Relaxed crystal structures

Ag24Au5 (I-43m), relaxed in r2SCAN:
{"group": "I-43m", "cell": {"a": 10.084}, "sites": [["Ag", "24g", 0.0948, 0.0948, 0.2866], ["Ag", "24g", 0.1374, 0.1374, 0.5533], ["Au", "2a", 0, 0, 0], ["Au", "8c", 0.3314, 0.3314, 0.3314]]}

CsLiAu2 (I-42d), relaxed in r2SCAN:
{"group": "I-42d", "cell": {"a": 8.077, "c": 7.689}, "sites": [["Li", "4a", 0, 0, 0], ["Cs", "4b", 0, 0, 0.5], ["Au", "8d", 0.1484, 0.25, 0.125]]}

RbAu (P63/mmc), relaxed in r2SCAN:
{"group": "P6_3/mmc", "cell": {"a": 4.753, "c": 8.589}, "sites": [["Rb", "2a", 0, 0, 0], ["Au", "2c", "1/3", "2/3", 0.25]]}

CsRb3Au4 (R-3m), relaxed in r2SCAN:
{"group": "R-3m", "cell": {"a": 4.974, "c": 48.764}, "sites": [["Cs", "3a", 0, 0, 0], ["Rb", "3b", 0, 0, 0.5], ["Rb", "6c", 0, 0, 0.2479], ["Au", "6c", 0, 0, 0.1261], ["Au", "6c", 0, 0, 0.3781]]}

KAu (Fm-3m), relaxed in r2SCAN:
{"group": "Fm-3m", "cell": {"a": 6.657}, "sites": [["K", "4a", 0, 0, 0], ["Au", "4b", 0.5, 0.5, 0.5]]}

CsAu (F-43m), relaxed in r2SCAN:
{"group": "F-43m", "cell": {"a": 8.126}, "sites": [["Cs", "4a", 0, 0, 0], ["Au", "4c", 0.25, 0.25, 0.25]]}

CsRb7Au8 (R-3m), relaxed in r2SCAN:
{"group": "R-3m", "cell": {"a": 4.947, "c": 96.991}, "sites": [["Cs", "3a", 0, 0, 0], ["Rb", "3b", 0, 0, 0.5], ["Rb", "6c", 0, 0, 0.1256], ["Rb", "6c", 0, 0, 0.2488], ["Rb", "6c", 0, 0, 0.3767], ["Au", "6c", 0, 0, 0.064], ["Au", "6c", 0, 0, 0.1872], ["Au", "6c", 0, 0, 0.3106], ["Au", "6c", 0, 0, 0.4384]]}

CsRb3Au4 (R-3m), relaxed in r2SCAN:
{"group": "R-3m", "cell": {"a": 5.861, "c": 28.75}, "sites": [["Cs", "3a", 0, 0, 0], ["Rb", "3b", 0, 0, 0.5], ["Rb", "6c", 0, 0, 0.2497], ["Au", "6c", 0, 0, 0.127], ["Au", "6c", 0, 0, 0.3774]]}

CsRb3Au4 (Pmm2), relaxed in r2SCAN:
{"group": "Pmm2", "cell": {"a": 4.907, "b": 4.869, "c": 12.422}, "sites": [["Cs", "1a", 0, 0, 0.141], ["Rb", "1c", 0.5, 0, 0.8563], ["Rb", "1b", 0, 0.5, 0.6403], ["Rb", "1d", 0.5, 0.5, 0.3622], ["Au", "1a", 0, 0, 0.4395], ["Au", "1c", 0.5, 0, 0.5649], ["Au", "1b", 0, 0.5, 0.9282], ["Au", "1d", 0.5, 0.5, 0.0581]]}
